Relaxed structures from a DFT study of Ag on Cu's site at the 1/2⟨110⟩ edge dislocation in Cu (Fm-3m)

They can include metastable forms and reference structures, such as a clean host or a free molecule. Learned potentials proposed many of the starting structures, and made any amorphous part.

The defect in the dipole's cell (AgCu743), relaxed in PBEsol with the first 500 atoms held:
744
Lattice="39.2928 0 0 0.0652 24.6673 2.1821 0 0 8.7284" pbc="T T T"
Cu 5.089 1.185 0.643
Cu 7.713 1.241 0.63
Cu 12.999 1.242 0.629
Cu 15.63 1.194 0.639
Cu 10.354 1.254 0.627
Cu 18.799 7.198 0.646
Cu 33.928 0.782 0.716
Cu 36.534 0.855 0.705
Cu 39.145 0.963 0.687
Cu 2.47 1.083 0.664
Cu 4.413 7.314 0.707
Cu 16.393 7.328 0.745
Cu 6.801 7.376 0.841
Cu 14.007 7.36 0.882
Cu 9.194 7.347 0.952
Cu 11.606 7.337 0.968
Cu 11.69 3.262 1.247
Cu 1.09 3.043 1.344
Cu 3.714 3.163 1.313
Cu 6.355 3.248 1.277
Cu 14.358 3.248 1.267
Cu 17.007 3.177 1.303
Cu 9.016 3.266 1.251
Cu 25.071 9.005 1.345
Cu 27.552 8.967 1.328
Cu 30.038 8.955 1.322
Cu 32.524 8.962 1.328
Cu 35.009 8.998 1.342
Cu 32.599 2.797 1.386
Cu 35.184 2.846 1.381
Cu 37.776 2.931 1.367
Cu 22.6 9.085 1.366
Cu 37.483 9.075 1.36
Cu 0.648 9.191 1.385
Cu 20.147 9.207 1.397
Cu 3.089 9.328 1.43
Cu 17.708 9.346 1.448
Cu 34.923 15.206 1.37
Cu 37.361 15.303 1.44
Cu 5.526 9.432 1.498
Cu 15.269 9.433 1.52
Cu 0.508 15.44 1.487
Cu 2.964 15.559 1.514
Cu 5.437 15.64 1.531
Cu 7.921 15.679 1.546
Cu 12.893 15.679 1.548
Cu 10.399 9.442 1.607
Cu 12.832 9.444 1.587
Cu 7.966 9.455 1.571
Cu 10.407 15.689 1.554
Cu 10.356 5.27 1.825
Cu 13.034 5.269 1.841
Cu 4.961 5.233 1.935
Cu 15.742 5.24 1.909
Cu 7.671 5.276 1.856
Cu 21.044 5.02 2.031
Cu 38.989 5.01 2.039
Cu 2.3 5.124 2.001
Cu 18.425 5.138 1.986
Cu 28.745 4.833 2.072
Cu 31.298 4.831 2.073
Cu 23.625 4.925 2.056
Cu 26.189 4.862 2.068
Cu 33.853 4.858 2.071
Cu 36.414 4.918 2.061
Cu 31.277 11.031 2.054
Cu 33.744 11.046 2.075
Cu 36.209 11.102 2.103
Cu 38.665 11.208 2.132
Cu 1.818 11.341 2.164
Cu 4.266 11.46 2.203
Cu 6.72 11.522 2.248
Cu 16.533 11.468 2.212
Cu 36.041 17.319 2.158
Cu 38.456 17.451 2.243
Cu 35.344 23.451 2.234
Cu 37.963 23.549 2.213
Cu 1.288 23.669 2.191
Cu 3.9 23.779 2.171
Cu 6.506 23.856 2.16
Cu 9.114 23.892 2.158
Cu 11.727 23.894 2.159
Cu 14.338 23.862 2.16
Cu 9.175 11.532 2.286
Cu 11.625 11.528 2.291
Cu 14.078 11.518 2.26
Cu 1.626 17.575 2.27
Cu 4.123 17.67 2.273
Cu 6.636 17.729 2.274
Cu 14.188 17.732 2.275
Cu 9.154 17.755 2.276
Cu 11.671 17.755 2.277
Cu 3.779 1.138 2.835
Cu 6.399 1.22 2.817
Cu 14.316 1.224 2.814
Cu 9.031 1.251 2.81
Cu 11.678 1.251 2.809
Cu 24.998 6.94 2.784
Cu 27.512 6.899 2.781
Cu 30.03 6.886 2.78
Cu 32.547 6.896 2.782
Cu 35.064 6.934 2.784
Cu 22.495 7.017 2.787
Cu 37.572 7.008 2.784
Cu 0.765 7.115 2.794
Cu 20.02 7.13 2.805
Cu 3.209 7.248 2.841
Cu 34.956 13.138 2.828
Cu 35.231 0.814 2.894
Cu 37.838 0.906 2.879
Cu 1.16 1.023 2.858
Cu 17.591 7.269 2.869
Cu 37.408 13.226 2.871
Cu 0.561 13.357 2.907
Cu 3.01 13.484 2.937
Cu 5.608 7.36 2.953
Cu 15.2 7.36 2.996
Cu 5.47 13.57 2.965
Cu 7.936 13.607 2.993
Cu 10.403 13.612 3.007
Cu 12.869 13.604 2.997
Cu 15.334 13.572 2.97
Cu 0.148 19.567 3.039
Cu 2.738 19.674 3.008
Cu 5.306 19.753 2.991
Cu 7.864 19.8 2.985
Cu 10.417 19.815 2.985
Cu 12.971 19.803 2.987
Cu 12.81 7.347 3.118
Cu 7.995 7.365 3.088
Cu 36.807 19.45 3.092
Cu 10.399 7.336 3.155
Cu 7.683 3.263 3.444
Cu 10.353 3.264 3.428
Cu 13.026 3.259 3.437
Cu 39.077 2.984 3.539
Cu 2.4 3.104 3.512
Cu 18.324 3.12 3.504
Cu 5.032 3.214 3.477
Cu 15.685 3.222 3.467
Cu 23.833 9.04 3.537
Cu 26.311 8.982 3.518
Cu 28.795 8.958 3.506
Cu 31.281 8.956 3.506
Cu 33.767 8.975 3.517
Cu 36.248 9.031 3.533
Cu 31.308 2.786 3.568
Cu 33.891 2.817 3.567
Cu 36.479 2.884 3.558
Cu 21.371 9.142 3.562
Cu 38.715 9.129 3.553
Cu 1.87 9.259 3.587
Cu 18.926 9.278 3.602
Cu 4.307 9.389 3.643
Cu 36.143 15.245 3.589
Cu 38.58 15.371 3.648
Cu 14.05 9.445 3.74
Cu 16.489 9.4 3.664
Cu 6.747 9.452 3.719
Cu 1.733 15.503 3.684
Cu 4.199 15.605 3.705
Cu 6.678 15.664 3.721
Cu 9.164 15.687 3.733
Cu 11.65 15.686 3.735
Cu 14.135 15.665 3.723
Cu 38.032 21.527 3.731
Cu 1.356 21.648 3.703
Cu 3.956 21.751 3.683
Cu 6.545 21.821 3.673
Cu 14.296 21.827 3.674
Cu 9.128 21.856 3.671
Cu 11.711 21.858 3.672
Cu 9.183 9.448 3.778
Cu 11.615 9.441 3.786
Cu 35.399 21.422 3.766
Cu 9.018 5.274 4.016
Cu 11.693 5.269 4.009
Cu 17.093 5.196 4.133
Cu 6.315 5.265 4.074
Cu 14.385 5.262 4.051
Cu 24.909 4.889 4.246
Cu 35.132 4.884 4.25
Cu 22.338 4.968 4.228
Cu 37.699 4.961 4.234
Cu 0.993 5.065 4.204
Cu 19.741 5.077 4.194
Cu 3.622 5.183 4.154
Cu 32.511 11.035 4.245
Cu 27.468 4.844 4.253
Cu 30.021 4.828 4.255
Cu 32.575 4.841 4.255
Cu 34.978 11.068 4.271
Cu 37.438 11.149 4.3
Cu 0.595 11.273 4.329
Cu 34.846 17.277 4.274
Cu 5.203 23.822 4.347
Cu 7.809 23.879 4.34
Cu 10.42 23.897 4.341
Cu 13.033 23.882 4.341
Cu 3.041 11.406 4.365
Cu 17.758 11.419 4.373
Cu 5.492 11.499 4.407
Cu 15.305 11.501 4.418
Cu 37.243 17.382 4.391
Cu 0.389 17.517 4.444
Cu 34.033 23.419 4.424
Cu 36.653 23.495 4.406
Cu 39.272 23.609 4.384
Cu 2.595 23.727 4.363
Cu 7.948 11.531 4.452
Cu 10.4 11.53 4.475
Cu 12.851 11.526 4.461
Cu 2.872 17.626 4.455
Cu 5.379 17.704 4.455
Cu 7.895 17.745 4.457
Cu 12.93 17.747 4.459
Cu 10.413 17.758 4.459
Cu 2.47 1.083 5.029
Cu 5.089 1.185 5.007
Cu 7.713 1.241 4.994
Cu 12.999 1.242 4.993
Cu 15.63 1.194 5.003
Cu 10.354 1.254 4.991
Cu 26.254 6.915 4.964
Cu 28.771 6.889 4.962
Cu 31.288 6.888 4.963
Cu 33.806 6.911 4.966
Cu 23.744 6.974 4.967
Cu 36.32 6.966 4.966
Cu 21.253 7.069 4.975
Cu 38.819 7.058 4.969
Cu 1.993 7.179 4.992
Cu 18.799 7.198 5.011
Cu 33.728 13.119 4.987
Cu 36.183 13.174 5.033
Cu 33.928 0.782 5.08
Cu 36.534 0.855 5.07
Cu 39.145 0.963 5.051
Cu 4.413 7.314 5.071
Cu 16.393 7.328 5.109
Cu 38.631 13.289 5.072
Cu 1.784 13.423 5.105
Cu 4.239 13.533 5.133
Cu 6.801 7.376 5.206
Cu 14.007 7.36 5.246
Cu 6.703 13.594 5.162
Cu 9.17 13.612 5.185
Cu 11.636 13.61 5.187
Cu 14.101 13.593 5.167
Cu 38.132 19.508 5.243
Cu 1.447 19.623 5.204
Cu 4.023 19.717 5.18
Cu 6.586 19.781 5.169
Cu 9.141 19.811 5.166
Cu 11.694 19.812 5.167
Cu 14.249 19.785 5.171
Cu 9.194 7.347 5.316
Cu 11.606 7.337 5.332
Cu 35.464 19.403 5.313
Cu 6.355 3.248 5.641
Cu 14.358 3.248 5.632
Cu 9.016 3.266 5.615
Cu 11.69 3.262 5.612
Cu 35.184 2.846 5.746
Cu 37.776 2.931 5.731
Cu 1.09 3.043 5.708
Cu 3.714 3.163 5.677
Cu 17.007 3.177 5.668
Cu 25.071 9.005 5.709
Cu 27.552 8.967 5.693
Cu 30.038 8.955 5.686
Cu 32.524 8.962 5.692
Cu 35.009 8.998 5.707
Cu 22.6 9.085 5.73
Cu 37.483 9.075 5.724
Cu 34.923 15.206 5.734
Cu 32.599 2.797 5.75
Cu 0.648 9.191 5.75
Cu 20.147 9.207 5.761
Cu 3.089 9.328 5.794
Cu 17.708 9.346 5.812
Cu 37.361 15.303 5.804
Cu 5.526 9.432 5.862
Cu 15.269 9.433 5.884
Cu 7.966 9.455 5.936
Cu 0.508 15.44 5.851
Cu 2.964 15.559 5.878
Cu 5.437 15.64 5.896
Cu 7.921 15.679 5.91
Cu 10.407 15.689 5.918
Cu 12.893 15.679 5.912
Cu 36.717 21.469 5.93
Cu 39.343 21.589 5.898
Cu 2.658 21.703 5.874
Cu 5.251 21.791 5.859
Cu 7.837 21.843 5.854
Cu 13.003 21.847 5.855
Cu 10.42 21.861 5.854
Cu 10.399 9.442 5.971
Cu 12.832 9.444 5.951
Cu 7.671 5.276 6.22
Cu 10.356 5.27 6.189
Cu 13.034 5.268 6.205
Cu 18.425 5.138 6.35
Cu 4.961 5.233 6.299
Cu 15.742 5.24 6.273
Cu 28.745 4.833 6.436
Cu 31.298 4.831 6.437
Cu 23.625 4.925 6.421
Cu 26.189 4.862 6.432
Cu 33.853 4.858 6.435
Cu 36.414 4.918 6.425
Cu 21.044 5.02 6.395
Cu 38.989 5.01 6.403
Cu 2.3 5.124 6.365
Cu 31.277 11.031 6.418
Cu 33.744 11.046 6.439
Cu 36.209 11.102 6.468
Cu 38.665 11.208 6.496
Cu 1.818 11.341 6.528
Cu 36.041 17.319 6.522
Cu 3.9 23.779 6.536
Cu 6.506 23.856 6.524
Cu 9.114 23.892 6.523
Cu 11.727 23.894 6.523
Cu 14.338 23.862 6.525
Cu 4.266 11.46 6.567
Cu 6.72 11.522 6.612
Cu 9.175 11.532 6.65
Cu 14.078 11.518 6.624
Cu 16.533 11.468 6.577
Cu 38.456 17.451 6.607
Cu 1.626 17.575 6.634
Cu 4.123 17.67 6.637
Cu 6.636 17.729 6.638
Cu 14.188 17.732 6.639
Cu 9.154 17.755 6.641
Cu 11.671 17.755 6.642
Cu 35.344 23.451 6.598
Cu 37.963 23.549 6.577
Cu 1.288 23.669 6.555
Cu 11.625 11.528 6.655
Cu 24.998 6.94 7.148
Cu 27.512 6.899 7.145
Cu 30.03 6.886 7.144
Cu 32.547 6.896 7.146
Cu 35.064 6.934 7.148
Cu 37.572 7.008 7.148
Cu 37.838 0.906 7.243
Cu 1.16 1.023 7.222
Cu 3.779 1.138 7.199
Cu 6.399 1.22 7.181
Cu 14.316 1.224 7.178
Cu 9.031 1.251 7.173
Cu 11.678 1.251 7.173
Cu 22.495 7.017 7.151
Cu 0.765 7.115 7.157
Cu 20.02 7.13 7.168
Cu 3.209 7.248 7.204
Cu 17.591 7.269 7.233
Cu 34.956 13.138 7.192
Cu 37.408 13.226 7.235
Cu 35.231 0.814 7.258
Cu 5.608 7.36 7.316
Cu 0.561 13.357 7.271
Cu 3.01 13.484 7.302
Cu 5.47 13.57 7.33
Cu 15.334 13.572 7.334
Cu 7.864 19.8 7.349
Cu 10.417 19.815 7.349
Cu 15.2 7.36 7.36
Cu 7.936 13.607 7.357
Cu 10.403 13.612 7.371
Cu 12.869 13.604 7.362
Cu 0.148 19.567 7.403
Cu 2.738 19.674 7.372
Cu 5.306 19.753 7.355
Cu 12.971 19.803 7.351
Cu 10.399 7.336 7.519
Cu 12.809 7.347 7.482
Cu 7.995 7.365 7.452
Cu 36.807 19.45 7.456
Cu 5.032 3.214 7.841
Cu 15.685 3.222 7.83
Cu 7.683 3.263 7.808
Cu 10.353 3.264 7.792
Cu 13.026 3.259 7.801
Cu 31.308 2.786 7.932
Cu 33.891 2.817 7.931
Cu 36.479 2.884 7.921
Cu 39.077 2.984 7.902
Cu 2.4 3.104 7.875
Cu 18.324 3.12 7.868
Cu 23.833 9.04 7.901
Cu 26.311 8.982 7.882
Cu 28.795 8.958 7.869
Cu 31.281 8.956 7.869
Cu 33.767 8.975 7.881
Cu 36.248 9.031 7.896
Cu 21.371 9.142 7.926
Cu 38.715 9.129 7.917
Cu 1.87 9.259 7.951
Cu 18.926 9.278 7.965
Cu 4.307 9.389 8.007
Cu 16.489 9.4 8.028
Cu 36.143 15.245 7.954
Cu 38.58 15.371 8.013
Cu 1.733 15.503 8.049
Cu 3.956 21.751 8.048
Cu 6.545 21.821 8.037
Cu 14.296 21.827 8.038
Cu 9.128 21.856 8.036
Cu 11.711 21.858 8.036
Cu 9.183 9.448 8.142
Cu 14.05 9.445 8.104
Cu 6.747 9.452 8.083
Cu 4.199 15.605 8.07
Cu 6.678 15.664 8.086
Cu 9.164 15.687 8.098
Cu 11.65 15.686 8.099
Cu 14.135 15.665 8.088
Cu 35.399 21.422 8.13
Cu 38.032 21.527 8.095
Cu 1.356 21.648 8.067
Cu 11.615 9.441 8.15
Cu 6.315 5.265 8.438
Cu 9.018 5.274 8.38
Cu 11.693 5.269 8.373
Cu 14.385 5.262 8.414
Cu 3.622 5.183 8.518
Cu 17.093 5.196 8.497
Cu 27.468 4.844 8.616
Cu 30.021 4.828 8.618
Cu 32.575 4.841 8.619
Cu 24.909 4.889 8.609
Cu 35.132 4.884 8.613
Cu 22.338 4.968 8.592
Cu 37.699 4.961 8.597
Cu 0.993 5.065 8.568
Cu 19.741 5.077 8.558
Cu 32.511 11.035 8.608
Cu 34.978 11.068 8.635
Cu 34.846 17.277 8.638
Cu 37.438 11.149 8.663
Cu 0.595 11.273 8.693
Cu 3.041 11.406 8.729
Cu 17.758 11.419 8.737
Cu 39.272 23.609 8.749
Cu 2.595 23.727 8.727
Cu 5.203 23.822 8.711
Cu 7.809 23.879 8.705
Cu 10.42 23.897 8.706
Cu 13.033 23.882 8.706
Cu 5.492 11.499 8.771
Cu 7.948 11.531 8.816
Cu 10.4 11.53 8.839
Cu 12.851 11.526 8.825
Cu 15.305 11.501 8.782
Cu 37.243 17.382 8.756
Cu 0.389 17.517 8.809
Cu 2.872 17.626 8.82
Cu 5.379 17.704 8.82
Cu 7.895 17.745 8.822
Cu 12.93 17.747 8.823
Cu 10.413 17.758 8.824
Cu 34.033 23.419 8.789
Cu 36.653 23.495 8.771
Cu 26.254 6.915 9.328
Cu 28.771 6.889 9.326
Cu 31.288 6.888 9.327
Cu 33.806 6.911 9.329
Cu 23.744 6.974 9.331
Cu 36.32 6.966 9.33
Cu 21.253 7.069 9.338
Cu 38.819 7.058 9.332
Cu 1.993 7.179 9.356
Cu 33.728 13.119 9.352
Cu 36.183 13.174 9.398
Cu 38.631 13.289 9.437
Cu 1.784 13.423 9.47
Cu 4.239 13.533 9.498
Cu 6.703 13.594 9.527
Cu 9.17 13.612 9.549
Cu 14.101 13.593 9.532
Cu 4.023 19.717 9.545
Cu 6.586 19.781 9.534
Cu 9.141 19.811 9.531
Cu 11.694 19.812 9.532
Cu 14.249 19.785 9.536
Cu 11.636 13.61 9.552
Cu 38.132 19.508 9.608
Cu 1.447 19.623 9.568
Cu 35.464 19.403 9.677
Cu 2.658 21.703 10.239
Cu 5.251 21.791 10.224
Cu 7.837 21.843 10.218
Cu 13.003 21.847 10.22
Cu 10.42 21.861 10.219
Cu 36.717 21.469 10.295
Cu 39.343 21.589 10.263
Cu 26.097 0.793 0.71
Cu 28.715 0.762 0.718
Cu 31.324 0.754 0.718
Cu 23.487 0.868 0.699
Cu 20.867 0.982 0.684
Cu 18.249 1.099 0.66
Cu 19.636 3.06 1.338
Cu 27.433 2.803 1.383
Cu 30.019 2.787 1.386
Cu 22.25 2.942 1.362
Cu 24.846 2.854 1.377
Cu 25.18 15.191 1.365
Cu 22.733 15.289 1.432
Cu 20.299 15.449 1.481
Cu 15.374 15.643 1.532
Cu 17.845 15.567 1.51
Cu 28.844 17.308 1.91
Cu 31.258 17.296 1.921
Cu 26.436 17.287 1.999
Cu 33.654 17.267 2.023
Cu 28.811 11.035 2.053
Cu 23.882 11.106 2.108
Cu 26.346 11.052 2.076
Cu 21.427 11.217 2.137
Cu 18.982 11.357 2.171
Cu 24.036 17.248 2.173
Cu 21.642 17.461 2.235
Cu 27.457 23.429 2.25
Cu 32.723 23.402 2.247
Cu 24.805 23.466 2.227
Cu 22.165 23.578 2.213
Cu 19.553 23.687 2.189
Cu 16.944 23.792 2.17
Cu 19.186 17.585 2.265
Cu 16.696 17.677 2.271
Cu 30.089 23.399 2.251
Cu 16.939 1.152 2.831
Cu 25.143 13.139 2.829
Cu 27.597 13.121 2.781
Cu 30.049 13.114 2.764
Cu 32.5 13.111 2.784
Cu 24.792 0.82 2.885
Cu 27.4 0.764 2.893
Cu 30.019 0.752 2.9
Cu 32.628 0.764 2.901
Cu 22.182 0.915 2.872
Cu 19.559 1.039 2.854
Cu 22.688 13.225 2.872
Cu 20.243 13.369 2.906
Cu 17.793 13.494 2.938
Cu 20.669 19.581 3.037
Cu 18.088 19.685 3.008
Cu 15.526 19.761 2.992
Cu 23.28 19.444 3.137
Cu 26.127 19.389 3.245
Cu 28.773 19.379 3.236
Cu 31.424 19.369 3.225
Cu 34.114 19.374 3.171
Cu 20.947 2.996 3.533
Cu 26.398 15.202 3.506
Cu 28.835 15.203 3.453
Cu 31.267 15.195 3.458
Cu 33.703 15.189 3.514
Cu 26.14 2.822 3.562
Cu 28.724 2.787 3.566
Cu 23.55 2.892 3.552
Cu 23.957 15.228 3.597
Cu 21.521 15.377 3.642
Cu 19.075 15.513 3.679
Cu 16.612 15.611 3.704
Cu 24.746 21.415 3.746
Cu 22.088 21.542 3.732
Cu 19.477 21.664 3.703
Cu 16.881 21.763 3.684
Cu 27.442 21.403 3.809
Cu 30.095 21.388 3.816
Cu 32.753 21.38 3.8
Cu 27.643 17.297 4.122
Cu 30.054 17.306 4.085
Cu 32.46 17.279 4.144
Cu 27.579 11.041 4.244
Cu 30.045 11.03 4.232
Cu 25.113 11.073 4.274
Cu 22.653 11.156 4.305
Cu 20.204 11.288 4.335
Cu 25.25 17.286 4.255
Cu 15.64 23.832 4.347
Cu 22.851 17.373 4.393
Cu 20.42 17.526 4.437
Cu 26.117 23.422 4.41
Cu 28.769 23.405 4.435
Cu 31.408 23.397 4.433
Cu 23.493 23.5 4.392
Cu 20.863 23.625 4.383
Cu 18.248 23.742 4.362
Cu 17.944 17.636 4.451
Cu 15.443 17.708 4.455
Cu 28.825 13.113 4.948
Cu 20.873 0.975 5.044
Cu 18.25 1.097 5.024
Cu 26.371 13.126 4.984
Cu 31.275 13.111 4.951
Cu 23.914 13.174 5.037
Cu 26.097 0.789 5.073
Cu 28.706 0.751 5.077
Cu 31.322 0.752 5.082
Cu 23.488 0.866 5.062
Cu 21.465 13.298 5.072
Cu 19.019 13.436 5.104
Cu 16.564 13.539 5.136
Cu 21.973 19.515 5.245
Cu 19.376 19.636 5.202
Cu 16.806 19.727 5.181
Cu 24.679 19.409 5.318
Cu 27.439 19.375 5.405
Cu 30.094 19.374 5.417
Cu 32.763 19.366 5.387
Cu 30.053 15.2 5.631
Cu 27.433 2.801 5.746
Cu 30.016 2.783 5.749
Cu 22.25 2.941 5.726
Cu 24.846 2.853 5.74
Cu 19.638 3.057 5.701
Cu 25.179 15.209 5.73
Cu 27.623 15.193 5.652
Cu 32.485 15.188 5.663
Cu 22.738 15.302 5.804
Cu 20.3 15.45 5.845
Cu 15.374 15.643 5.896
Cu 17.846 15.567 5.874
Cu 26.079 21.394 5.945
Cu 23.419 21.478 5.91
Cu 20.785 21.603 5.898
Cu 18.178 21.716 5.875
Cu 15.587 21.8 5.86
Cu 28.758 21.388 5.998
Cu 31.423 21.381 5.993
Cu 34.078 21.393 5.967
Cu 28.85 17.304 6.274
Cu 31.261 17.296 6.285
Cu 28.813 11.032 6.416
Cu 26.346 11.051 6.439
Cu 26.453 17.266 6.354
Cu 33.654 17.267 6.387
Cu 23.882 11.106 6.472
Cu 21.426 11.217 6.501
Cu 18.981 11.357 6.535
Cu 24.06 17.322 6.507
Cu 16.944 23.791 6.535
Cu 21.645 17.457 6.603
Cu 19.188 17.585 6.629
Cu 16.696 17.677 6.635
Cu 27.432 23.402 6.603
Cu 30.085 23.395 6.615
Cu 32.723 23.402 6.613
Cu 24.805 23.463 6.582
Cu 22.183 23.56 6.569
Cu 19.557 23.684 6.553
Cu 27.602 13.11 7.143
Cu 30.05 13.113 7.128
Cu 32.501 13.111 7.149
Cu 22.179 0.921 7.237
Cu 19.561 1.038 7.217
Cu 16.94 1.151 7.195
Cu 25.143 13.136 7.191
Cu 22.686 13.225 7.236
Cu 30.014 0.748 7.261
Cu 24.793 0.825 7.252
Cu 27.405 0.771 7.259
Cu 32.626 0.763 7.264
Cu 20.242 13.368 7.27
Cu 17.793 13.494 7.302
Cu 23.282 19.461 7.416
Cu 20.668 19.58 7.399
Cu 18.089 19.685 7.371
Cu 15.526 19.761 7.356
Cu 26.083 19.372 7.499
Cu 34.113 19.375 7.536
Cu 28.761 19.376 7.595
Cu 31.423 19.369 7.59
Cu 28.838 15.202 7.818
Cu 31.268 15.196 7.823
Cu 26.141 2.824 7.927
Cu 28.726 2.79 7.93
Cu 23.55 2.894 7.917
Cu 20.945 2.998 7.897
Cu 23.954 15.229 7.945
Cu 26.411 15.172 7.863
Cu 33.703 15.189 7.878
Cu 21.519 15.376 8.008
Cu 19.075 15.513 8.044
Cu 16.882 21.762 8.048
Cu 16.612 15.611 8.068
Cu 22.103 21.541 8.09
Cu 24.748 21.46 8.09
Cu 19.48 21.662 8.067
Cu 27.407 21.384 8.16
Cu 30.088 21.383 8.178
Cu 32.752 21.38 8.164
Cu 30.054 17.307 8.45
Cu 27.645 17.3 8.488
Cu 32.46 17.28 8.509
Cu 27.58 11.038 8.608
Cu 30.044 11.032 8.597
Cu 25.114 11.071 8.638
Cu 25.268 17.204 8.592
Cu 22.653 11.155 8.669
Cu 20.203 11.286 8.699
Cu 22.862 17.381 8.745
Cu 20.868 23.623 8.743
Cu 18.25 23.741 8.725
Cu 15.641 23.832 8.71
Cu 20.423 17.526 8.802
Cu 17.945 17.635 8.815
Cu 15.443 17.708 8.819
Cu 26.122 23.434 8.782
Cu 28.756 23.396 8.79
Cu 31.404 23.394 8.796
Cu 23.49 23.514 8.763
Cu 26.372 13.119 9.349
Cu 28.824 13.117 9.314
Cu 31.274 13.111 9.316
Cu 23.914 13.17 9.397
Cu 21.463 13.293 9.435
Cu 19.018 13.436 9.469
Cu 16.564 13.539 9.5
Cu 16.805 19.727 9.544
Cu 21.955 19.522 9.6
Cu 19.373 19.636 9.566
Ag 24.703 19.404 9.702
Cu 27.459 19.384 9.772
Cu 30.094 19.375 9.779
Cu 32.763 19.366 9.751
Cu 27.616 15.203 10.019
Cu 30.05 15.203 9.996
Cu 32.484 15.188 10.027
Cu 18.176 21.717 10.239
Cu 15.587 21.799 10.224
Cu 34.079 21.392 10.331
Cu 23.378 21.525 10.305
Cu 20.777 21.608 10.26
Cu 28.766 21.396 10.358
Cu 31.424 21.381 10.356
Cu 26.136 21.452 10.353
